Relaxed crystal structures

TiBi (P4/nmm), relaxed in rev-vdW-DF2:
{"group": "P4/nmm", "origin": 2, "cell": {"a": 3.513, "c": 7.863}, "sites": [["Ti", "2c", 0.25, 0.25, 0.0885], ["Bi", "2c", 0.25, 0.25, 0.7075]]}

As3Se2 (C2/m), relaxed in rev-vdW-DF2:
{"group": "C2/m", "cell": {"a": 7.547, "b": 17.545, "c": 5.359, "beta": 129.39}, "sites": [["As", "4i", 0.2031, 0, 0.231], ["As", "8j", 0.2242, 0.2131, 0.1801], ["Se", "8j", 0.2513, 0.0988, 0.9522]]}

Nb3Se2 (P-3m1), relaxed in rev-vdW-DF2:
{"group": "P-3m1", "cell": {"a": 3.263, "c": 11.002}, "sites": [["Nb", "1a", 0, 0, 0], ["Nb", "2d", "1/3", "2/3", 0.1965], ["Se", "2d", "1/3", "2/3", 0.6431]]}
